Relaxed structures: P4/mbm Hf3Ge2(100) on Fm-3m SrO(100)

1 cell of Hf3Ge2(100) on 2 of SrO(100), with [001] along [011]; the film is strained by +2.7% and −1.2% in the plane and −0.1% along its normal. The learned potential PET-MAD placed the film on the substrate, for up to three pairs of terminations. DFT then relaxed up to 6 Å on each side of the interface, with the rest of the substrate held and the rest of the film rigid, and the same atoms of each slab alone.

The interface (8 Ge, 12 Hf, 14 O and 14 Sr atoms), relaxed in r2SCAN+rVV10:
48
Lattice="3.6408 0 0 0 7.2816 0 0 0 44.8" pbc="T T F"
Sr 3.64 0 6.904
Sr 3.64 3.641 6.904
O 1.819 1.816 6.975
O 1.819 5.457 6.975
O 3.639 0.001 9.455
Sr 1.821 1.822 9.454
O 3.639 3.642 9.455
Sr 1.821 5.463 9.454
Sr 0 0 12.035
O 1.82 1.82 12.035
Sr 0 3.641 12.035
O 1.82 5.461 12.035
O 0 0 14.61
Sr 1.82 1.82 14.61
O 0 3.641 14.61
Sr 1.82 5.461 14.61
Sr 0 0 17.184
O 1.82 1.82 17.184
Sr 0 3.641 17.184
O 1.82 5.461 17.184
Sr 1.821 5.427 19.704
O 0.001 0.052 19.781
Sr 1.821 1.842 19.789
O 0.001 3.593 19.786
O 1.822 5.465 22.053
Sr 0.002 7.122 22.307
Sr 0.002 3.84 22.563
O 1.823 1.804 22.665
Hf 1.824 1.692 24.67
Ge 1.825 4.386 25.498
Hf 0.004 6.514 25.954
Hf 0.004 2.92 27.023
Ge 1.825 0.726 27.294
Hf 1.825 5.321 28.201
Ge 1.825 2.641 29.15
Hf 0.004 0.451 29.41
Hf 0.004 4.104 30.559
Ge 1.824 6.269 30.821
Hf 1.827 1.662 31.757
Ge 1.825 4.341 32.697
Hf 0.004 6.512 32.956
Hf 0.004 2.869 34.144
Ge 1.824 0.703 34.378
Hf 1.822 5.303 35.246
Ge 1.824 2.617 36.344
Hf 0.002 0.385 36.5
Hf 0.001 4.283 37.472
Ge 1.822 6.198 37.883

The strained slab of P4/mbm Hf3Ge2(100) alone (8 Ge and 12 Hf atoms), relaxed in r2SCAN+rVV10:
20
Lattice="3.6408 0 0 0 7.2816 0 0 0 26.88" pbc="T T F"
Hf 1.826 1.721 6.895
Ge 1.826 4.433 7.615
Hf 0.006 6.548 7.954
Hf 0.006 2.94 9.087
Ge 1.827 0.742 9.378
Hf 1.826 5.358 10.304
Ge 1.826 2.67 11.24
Hf 0.006 0.473 11.502
Hf 0.006 4.132 12.656
Ge 1.826 6.297 12.918
Hf 1.829 1.69 13.854
Ge 1.826 4.369 14.793
Hf 0.006 6.54 15.053
Hf 0.006 2.897 16.241
Ge 1.826 0.731 16.475
Hf 1.824 5.331 17.343
Ge 1.825 2.645 18.441
Hf 0.004 0.413 18.596
Hf 0.003 4.311 19.569
Ge 1.824 6.226 19.98

The interface (8 Ge, 12 Hf, 14 O and 14 Sr atoms), relaxed in r2SCAN+rVV10:
48
Lattice="3.6408 0 0 0 7.2816 0 0 0 44.8" pbc="T T F"
Sr 3.64 0 6.822
Sr 3.64 3.641 6.822
O 1.819 1.816 6.893
O 1.819 5.457 6.893
O 3.639 0.001 9.373
Sr 1.821 1.822 9.372
O 3.639 3.642 9.373
Sr 1.821 5.463 9.372
Sr 0 0 11.954
O 1.82 1.82 11.954
Sr 0 3.641 11.954
O 1.82 5.461 11.954
O 0 0 14.528
Sr 1.82 1.82 14.528
O 0 3.641 14.528
Sr 1.82 5.461 14.528
Sr 0 0 17.102
O 1.82 1.82 17.102
Sr 0 3.641 17.102
O 1.82 5.461 17.102
Sr 1.821 1.871 19.634
O 0.001 3.58 19.628
O 0.001 0.069 19.697
Sr 1.821 5.386 19.68
O 1.823 5.427 22.062
Sr 0.004 7.217 22.175
Sr 0.002 3.901 22.859
O 1.823 1.825 23.011
Hf 1.824 1.373 24.993
Ge 0.004 6.655 25.053
Ge 0.004 2.975 26.33
Hf 1.824 5.233 26.377
Hf 0.004 0.356 27.581
Ge 0.004 4.962 28.453
Hf 1.824 2.795 28.597
Hf 1.824 6.453 29.86
Ge 0.003 1.371 30.114
Hf 0.006 4.045 31.05
Ge 0.004 6.723 31.989
Hf 1.824 1.613 32.249
Hf 1.823 5.247 33.381
Ge 0.004 3.08 33.65
Hf 0 0.408 34.589
Ge 0.002 5.033 35.513
Hf 1.823 2.842 35.799
Hf 1.822 6.51 36.938
Ge 0.001 1.336 37.243
Hf 0 4.019 38.004

The strained slab of P4/mbm Hf3Ge2(100) alone (8 Ge and 12 Hf atoms), relaxed in r2SCAN+rVV10:
20
Lattice="3.6408 0 0 0 7.2816 0 0 0 26.88" pbc="T T F"
Ge 0.005 6.754 6.857
Hf 1.826 1.366 7.321
Hf 1.826 5.31 8.263
Ge 0.006 3.07 8.427
Hf 0.005 0.377 9.533
Ge 0.006 4.975 10.399
Hf 1.826 2.807 10.64
Hf 1.826 6.425 11.841
Ge 0.005 1.357 12.088
Hf 0.008 4.031 13.024
Ge 0.005 6.71 13.963
Hf 1.826 1.599 14.223
Hf 1.825 5.233 15.355
Ge 0.006 3.066 15.624
Hf 0.002 0.394 16.562
Ge 0.003 5.019 17.487
Hf 1.825 2.829 17.773
Hf 1.824 6.496 18.912
Ge 0.003 1.322 19.217
Hf 0.002 4.005 19.978
